Relaxed surfaces of RuCd2Cl6 (C2/m)

Miller indices refer to the conventional cell with roughly a = 6.4 Å, b = 11.1 Å, c = 6.2 Å, beta = 110.2°. A slab's termination, or an adsorbate's site, needn't be the most stable one. Unless it was free, the lattice is the bulk crystal's, which may come from another functional.

A (001) slab (6 Cd, 18 Cl and 3 Ru atoms), relaxed in r2SCAN+rVV10:
27
Lattice="6.5059 0 0 -3.2402 5.6416 0 0 0 28.4292" pbc="T T F"
Cl 0.987 1.705 7.189
Cl 4.249 3.923 7.187
Cl 1.286 5.638 7.187
Cd 3.252 1.871 8.547
Cd 0.003 3.752 8.547
Ru 3.261 5.634 8.544
Cl 5.515 1.704 9.906
Cl 2.269 3.92 9.882
Cl -1.269 5.631 9.906
Cl 3.168 2.055 12.853
Cl 0.204 3.771 12.853
Cl 3.172 5.479 12.879
Cd 2.171 0.001 14.215
Cd -1.08 1.884 14.215
Ru 2.178 3.763 14.215
Cl 1.185 2.047 15.551
Cl 4.153 3.756 15.576
Cl 1.189 5.472 15.576
Cl 2.082 0.181 18.523
Cl -0.88 1.896 18.523
Cl 2.088 3.607 18.547
Cd 4.345 0.014 19.882
Ru 1.096 1.893 19.885
Cd -2.152 3.774 19.882
Cl 0.104 0.18 21.24
Cl 3.071 1.888 21.243
Cl 0.108 3.604 21.243
